Relaxed structures from a DFT study of N on O's site in a stack of amorphous Al2O3 between Mo(110) electrodes

They can include metastable forms and reference structures, such as a clean host or a free molecule. Learned potentials proposed many of the starting structures, and made any amorphous part.

A periodic cell (Al66Mo80NO98), relaxed in HSE06:
245
Lattice="10.3305 0 0 -0.961 10.8722 0 0.2817 -0.5914 27.2371" pbc="T T T"
Mo 3.221 8.178 0.036
Mo 8.315 9.521 0.018
Mo 1.263 0.7 0.063
Mo 8.945 1.392 0.091
Mo 3.643 2.78 0.104
Mo 8.745 4.175 0.056
Mo 6.107 4.945 0.131
Mo 0.835 6.116 0.093
Mo 8.538 6.841 0.09
Mo 5.465 10.526 0.074
Mo 7.034 8.623 2.136
Mo 7.782 0.482 2.196
Mo 5.105 1.161 2.205
Mo 2.497 1.799 2.168
Mo -0.129 2.49 2.209
Mo 7.526 3.149 2.218
Mo 4.896 3.87 2.182
Mo 2.275 4.514 2.207
Mo -0.338 5.151 2.193
Mo 7.311 5.919 2.211
Mo 4.639 6.58 2.224
Mo 2.007 7.202 2.183
Mo -0.624 7.902 2.209
Mo 4.377 9.315 2.16
Mo 1.772 9.946 2.165
Mo -0.85 10.627 2.213
Mo 3.925 0.123 4.4
Mo 1.308 0.747 4.43
Mo 8.973 1.451 4.427
Mo 6.333 2.147 4.404
Mo 3.683 2.816 4.436
Mo 1.063 3.459 4.383
Mo 8.742 4.176 4.423
Mo 6.087 4.85 4.428
Mo 3.456 5.52 4.399
Mo 0.82 6.202 4.41
Mo 8.49 6.898 4.373
Mo 5.838 7.595 4.409
Mo 3.202 8.275 4.423
Mo 0.59 8.919 4.412
Mo 8.246 9.619 4.432
Mo 5.602 10.308 4.412
Mo -0.126 2.471 6.622
Mo 7.569 3.175 6.635
Mo 2.281 4.529 6.643
Mo -0.358 5.153 6.559
Mo 7.283 5.861 6.602
Mo 4.679 6.604 6.593
Mo 2.016 7.211 6.638
Mo -0.607 7.905 6.621
Mo 7.031 8.631 6.615
Mo 4.393 9.281 6.632
Mo -0.865 10.634 6.603
Mo 7.788 0.452 6.65
Mo 5.136 1.121 6.654
Mo 2.508 1.818 6.69
Mo 4.92 3.843 6.663
Mo 1.763 9.926 6.668
Mo 8.553 6.844 8.597
Mo 9.177 1.448 8.75
Mo 3.397 5.425 8.706
Mo 5.775 7.536 8.699
Mo 0.534 8.962 8.739
Mo 3.903 0.054 8.774
Mo 0.935 3.576 8.841
Mo 8.792 4.197 8.826
Mo 5.983 4.913 8.846
Mo 3.208 8.109 8.812
Mo 1.356 0.695 8.88
Mo 6.298 2.106 8.851
Mo 0.677 6.26 8.93
Mo 8.253 9.584 8.925
Mo 5.66 10.411 8.89
Mo 3.649 2.74 8.965
O 7.184 3.691 9.942
O 9.793 3.019 10.241
O 2.56 4.216 10.192
O 1.346 7.634 10.35
O 4.426 7.729 10.664
O 1.21 0.967 10.942
O 4.021 -0.23 10.956
Al 7.876 0.536 11.023
Al 8.323 7.706 11.009
Al 5.098 1.321 11.08
O 5.544 4.98 11.142
Al 4.464 9.479 11.117
Al 9.49 10.403 11.101
O 3.544 2.134 11.298
Al 5.361 6.602 11.624
Al 6.941 3.99 11.712
Al 2.606 3.481 11.828
Al 2.558 0.314 11.929
O 7.981 2.198 11.877
O 6.969 7.234 12.026
Al 0.829 7.978 12.047
O 0.511 9.671 12.047
O 8.551 4.714 12.11
Al 9.577 3.198 12.168
O 9.11 -0.099 12.267
O 9.548 7.279 12.329
O 0.977 3.626 12.513
O 5.866 1.05 12.709
O 4.086 9.376 12.874
O 6.284 3.524 13.338
Al 8.998 5.876 13.347
O 4.911 6.915 13.324
O 3.287 4.048 13.368
O 1.866 7.582 13.484
Al 7.378 2.093 13.595
N 3.009 0.467 13.65
Al 4.768 0.113 13.755
Al 6.629 7.397 13.791
Al 3.606 8.004 13.816
O 9.027 2.91 13.975
Al 7.944 10.388 13.983
Al 1.608 4.278 14.174
O 0.161 5.568 14.232
O 7.063 8.955 14.2
Al 4.805 3.759 14.307
O 7.657 6.135 14.489
O 7.751 0.725 14.678
O 10.45 -0.247 14.889
Al 1.94 0.004 15.005
Al 1.198 6.778 15.019
O 0.999 3.137 15.301
O 5.218 5.182 15.315
O 2.436 5.563 15.3
O 4.407 10.459 15.306
O 4.692 2.411 15.377
O 3.766 7.881 15.569
Al 9.557 3.283 15.676
O 1.677 9.44 15.877
Al 3.939 6.157 16.021
Al 6.917 -0.036 16.121
Al 6.846 5.405 16.127
O 7.911 3.882 16.222
O 2.043 1.182 16.341
Al 9.895 -0.007 16.573
Al 3.722 1.685 16.599
O 0.511 7.096 16.641
Al 3.497 9.52 16.603
O 7.454 9.948 16.669
O 9.74 1.765 16.899
O 6.738 6.967 16.958
Al 1.344 2.725 17.119
O 6.805 1.282 17.323
O 0.216 4.187 17.26
Al 0.862 8.712 17.346
O 4.255 0.314 17.535
O 5.194 9.575 17.532
Al 6.991 3.015 17.582
Al 6.718 8.571 17.599
O -0.322 10.003 17.599
O 6.045 4.468 17.7
O 4.009 6.196 17.728
O 3.093 2.917 17.771
Al 0.4 5.765 17.919
O 2.612 8.696 18.081
Al 5.698 0.347 18.637
Al 9.476 1.929 18.688
O 8.247 3.179 18.905
Al 5.267 5.529 18.883
O 1.729 6.221 19.017
Al 3.243 7.216 18.968
O 0.785 2.357 19.128
O 9.344 0.275 19.214
O 9.508 5.967 19.165
O 0.379 8.461 19.191
O 5.501 2.154 19.301
Al 3.926 2.943 19.322
O 7.311 8.567 19.296
Al -0.577 9.957 19.438
Al 2.167 9.662 19.637
Al 8.369 4.779 19.69
O 4.915 7.163 19.748
O 3.956 4.612 19.88
O 3.723 10.317 19.946
O 1.853 -0.046 20.044
O 6.898 0.292 20.078
O 6.698 5.31 20.092
Al 0.82 7.076 20.325
Al 7.367 10.124 20.365
Al 1.529 1.62 20.542
Al 6.425 7.608 20.616
O 2.343 8.196 20.621
O 3.191 2.146 20.753
Al 6.478 1.888 20.9
O 9.009 9.826 21.157
O 9.101 4.601 21.357
Al 4.714 10.095 21.39
O 8.075 2.073 21.511
Al 3.224 5.054 21.452
O 6.248 9.164 21.455
O 5.617 3.316 21.654
O 1.92 6.166 21.706
O -0.345 7.479 21.651
Al 6.166 5 21.94
O 0.54 2.047 22.008
O 7.275 6.638 21.994
Al 9.322 3.003 22.13
O 5.39 0.864 22.191
O 4.609 5.878 22.171
Al 8.983 6.171 22.159
Al 4.179 2.45 22.288
Al 2.632 7.747 22.387
O 3.891 8.992 22.538
O 2.935 3.773 22.634
Al -0.488 9.088 22.592
O 1.35 -0.275 23.465
O 1.225 8.32 23.545
Al 0.653 1.333 23.696
O 8.383 8.884 23.674
O 9.25 3.494 23.826
O 6.149 4.73 23.797
O 8.929 6.154 23.909
Al 4.777 5.987 23.982
O 5.746 10.237 24.031
Al 5.483 0.717 24.096
O 9.272 0.95 24.106
O 4.375 2.187 24.059
O 3.326 7.152 24.102
O 5.849 7.415 24.062
Al 7.594 7.321 24.167
Al 4.61 8.781 24.223
Al 2.372 3.942 24.33
Al 7.474 10.281 24.287
O 1.163 5.303 24.518
Al 1.498 9.822 24.729
O 6.706 1.96 24.772
O 1.465 2.489 24.76
O 3.304 10.259 24.753
Al 5.47 3.427 24.89
Al 9.732 4.878 24.925
Al 1.68 7.026 24.912
Al 8.45 2.361 25.001
O 3.897 4.681 24.961
O 7.756 7.425 25.984
O 7.519 10.139 26.047
O 4.939 8.45 26.065
Mo 4.169 -0.368 27.106
Mo 1.292 2.793 27.088
Mo 3.778 4.985 27.145
Mo 6.576 1.675 27.202
Mo 6.108 7.03 27.227
Mo 0.875 8.381 27.197

A periodic cell (Al66Mo80NO98), relaxed in HSE06:
245
Lattice="10.3305 0 0 -0.961 10.8722 0 0.2817 -0.5914 27.2371" pbc="T T T"
Mo 3.217 8.199 0.03
Mo 8.31 9.531 0.016
Mo 1.255 0.71 0.059
Mo 8.942 1.393 0.085
Mo 3.634 2.789 0.1
Mo 8.739 4.182 0.063
Mo 6.094 4.95 0.125
Mo 0.828 6.127 0.087
Mo 8.537 6.844 0.087
Mo 5.454 10.522 0.064
Mo 7.028 8.629 2.128
Mo 7.774 0.49 2.192
Mo 5.101 1.17 2.197
Mo 2.491 1.81 2.163
Mo -0.137 2.497 2.208
Mo 7.522 3.157 2.21
Mo 4.888 3.879 2.176
Mo 2.267 4.522 2.2
Mo -0.344 5.16 2.189
Mo 7.302 5.926 2.21
Mo 4.631 6.59 2.213
Mo 2.001 7.213 2.176
Mo -0.632 7.91 2.204
Mo 4.373 9.324 2.155
Mo 1.765 9.958 2.162
Mo -0.856 10.634 2.204
Mo 3.921 0.129 4.39
Mo 1.295 0.766 4.43
Mo 8.966 1.462 4.421
Mo 6.33 2.156 4.403
Mo 3.676 2.826 4.426
Mo 1.052 3.474 4.378
Mo 8.736 4.185 4.424
Mo 6.085 4.864 4.417
Mo 3.448 5.529 4.401
Mo 0.81 6.215 4.399
Mo 8.483 6.912 4.367
Mo 5.831 7.605 4.403
Mo 3.196 8.283 4.418
Mo 0.582 8.93 4.405
Mo 8.238 9.632 4.426
Mo 5.601 10.309 4.394
Mo 5.151 1.109 6.62
Mo 7.567 3.194 6.634
Mo 2.263 4.555 6.636
Mo -0.363 5.174 6.554
Mo 7.271 5.875 6.599
Mo 4.67 6.609 6.599
Mo 2.006 7.234 6.632
Mo -0.618 7.923 6.61
Mo 7.022 8.641 6.603
Mo 4.392 9.289 6.62
Mo -0.874 10.653 6.599
Mo 7.79 0.474 6.657
Mo 2.492 1.822 6.657
Mo -0.134 2.488 6.65
Mo 4.913 3.838 6.674
Mo 1.755 9.949 6.655
Mo 8.535 6.857 8.588
Mo 3.38 5.434 8.718
Mo 5.769 7.547 8.707
Mo 0.508 8.993 8.726
Mo 3.89 0.091 8.774
Mo 9.154 1.435 8.765
Mo 3.73 2.777 8.787
Mo 0.962 3.639 8.848
Mo 8.797 4.223 8.827
Mo 3.189 8.119 8.79
Mo 1.356 0.715 8.902
Mo 6.275 2.1 8.893
Mo 5.999 4.914 8.858
Mo 0.674 6.275 8.9
Mo 8.239 9.602 8.908
Mo 5.668 10.421 8.884
O 7.205 3.68 9.955
O 2.712 4.048 10.192
O 9.818 3.074 10.251
O 1.317 7.703 10.307
O 4.407 7.696 10.623
O 2.986 10.605 10.939
O 1.209 0.99 10.959
Al 4.907 1.364 11.041
Al 8.295 7.745 11
Al 4.434 9.473 11.051
Al 9.419 10.475 11.109
O 5.568 4.971 11.16
Al 7.573 0.633 11.267
Al 5.353 6.599 11.62
Al 6.959 3.981 11.73
O 3.468 2.006 11.821
Al 2.646 3.51 11.902
Al 2.556 0.328 12.025
O 8.034 2.304 11.985
O 6.932 7.307 12.016
Al 0.808 8.033 12.015
Al 9.645 3.329 12.132
O 8.543 4.786 12.125
O 0.412 9.72 12.085
O 9.002 -0.073 12.245
O 9.524 7.325 12.303
O 5.984 0.849 12.457
O 1.009 3.796 12.523
O 4.223 9.295 12.816
O 4.905 6.866 13.328
O 1.898 7.577 13.35
O 6.299 3.502 13.383
O 3.302 4.205 13.412
Al 9.003 5.948 13.367
Al 4.926 -0.001 13.693
N 3.138 0.132 13.736
Al 3.587 7.972 13.749
Al 7.61 2.335 13.761
Al 6.595 7.443 13.779
O 9.189 3.094 14.027
Al 7.922 10.407 13.956
Al 1.625 4.498 14.214
O 7.017 9.001 14.231
Al 4.797 3.792 14.323
O 0.146 5.725 14.301
O 7.625 6.177 14.477
O 7.819 0.836 14.667
O 10.425 -0.242 14.825
Al 1.912 -0.269 14.939
Al 1.124 7.077 15.092
O 4.671 2.393 15.318
O 1.141 3.243 15.331
O 5.21 5.206 15.347
O 2.397 5.803 15.31
O 4.568 10.448 15.291
O 3.833 7.978 15.532
O 1.195 8.916 15.617
Al 9.676 3.425 15.739
Al 3.941 6.234 16.008
Al 7.032 0.04 16.103
Al 6.857 5.441 16.123
O 2.027 0.996 16.247
O 7.938 3.891 16.197
Al 9.998 0.003 16.54
Al 3.701 1.572 16.47
Al 3.769 9.465 16.648
O 7.523 9.998 16.668
O 0.361 6.947 16.777
O 9.842 1.764 16.892
O 6.812 6.994 16.97
Al 1.366 2.625 17.076
O 6.842 1.309 17.321
O 0.199 4.106 17.309
O 4.312 0.24 17.429
Al 0.756 8.567 17.375
Al 7.025 3.042 17.574
Al 6.831 8.593 17.608
O 5.297 9.564 17.603
O -0.298 9.97 17.619
O 3.087 2.771 17.714
O 6.074 4.487 17.682
O 4.047 6.245 17.715
Al 0.424 5.67 17.984
O 2.582 8.692 17.973
Al 5.715 0.36 18.622
Al 9.518 1.931 18.684
O 8.274 3.17 18.899
Al 5.28 5.518 18.882
O 1.771 6.18 19.025
Al 3.251 7.223 18.974
O 9.364 0.284 19.231
O 0.812 2.341 19.161
O 0.389 8.435 19.227
O 5.486 2.136 19.28
Al 3.9 2.9 19.281
O 9.596 5.899 19.299
O 7.383 8.584 19.314
Al -0.579 9.938 19.46
Al 2.149 9.628 19.588
Al 8.382 4.738 19.743
O 4.954 7.151 19.746
O 3.946 4.578 19.833
O 3.71 10.305 19.89
O 1.861 -0.073 20.053
O 6.891 0.294 20.062
O 6.702 5.236 20.086
Al 0.805 7.008 20.325
Al 7.38 10.158 20.386
Al 1.528 1.59 20.57
Al 6.445 7.639 20.613
O 2.405 8.15 20.553
O 3.191 2.125 20.742
Al 6.468 1.881 20.894
O 9.017 9.833 21.18
O 9.061 4.565 21.418
Al 3.217 5.032 21.417
O 6.244 9.187 21.444
Al 4.694 10.093 21.353
O 8.068 2.036 21.517
O 5.61 3.301 21.644
O 1.915 6.152 21.694
O -0.342 7.467 21.66
Al 6.164 4.988 21.918
O 0.537 2.03 22.031
O 7.27 6.638 21.951
O 4.598 5.857 22.144
O 5.376 0.851 22.17
Al 9.305 2.964 22.165
Al 8.969 6.167 22.161
Al 4.171 2.439 22.274
Al 2.642 7.732 22.357
O 3.886 8.989 22.51
O 2.924 3.762 22.612
Al -0.475 9.076 22.605
O 1.35 -0.278 23.484
O 1.233 8.321 23.514
Al 0.655 1.325 23.722
O 8.383 8.881 23.678
O 6.143 4.723 23.777
O 9.242 3.482 23.853
O 8.906 6.15 23.91
O 4.371 2.178 24.043
Al 4.774 5.979 23.956
O 5.849 7.408 24.037
O 5.745 10.233 24.019
Al 5.479 0.71 24.083
O 9.268 0.95 24.111
O 3.328 7.15 24.076
Al 7.59 7.327 24.183
Al 4.608 8.777 24.204
Al 2.363 3.95 24.308
Al 7.471 10.28 24.282
O 1.154 5.309 24.499
Al 1.506 9.813 24.73
O 3.309 10.249 24.74
O 6.696 1.955 24.767
O 1.466 2.499 24.768
Al 5.46 3.424 24.875
O 3.89 4.68 24.941
Al 9.725 4.883 24.926
Al 1.683 7.029 24.896
Al 8.438 2.353 25.019
O 7.751 7.431 25.99
O 4.944 8.442 26.049
O 7.51 10.141 26.043
Mo 4.158 -0.363 27.107
Mo 1.284 2.801 27.079
Mo 3.772 4.985 27.136
Mo 6.569 1.674 27.199
Mo 6.1 7.031 27.225
Mo 0.877 8.389 27.182
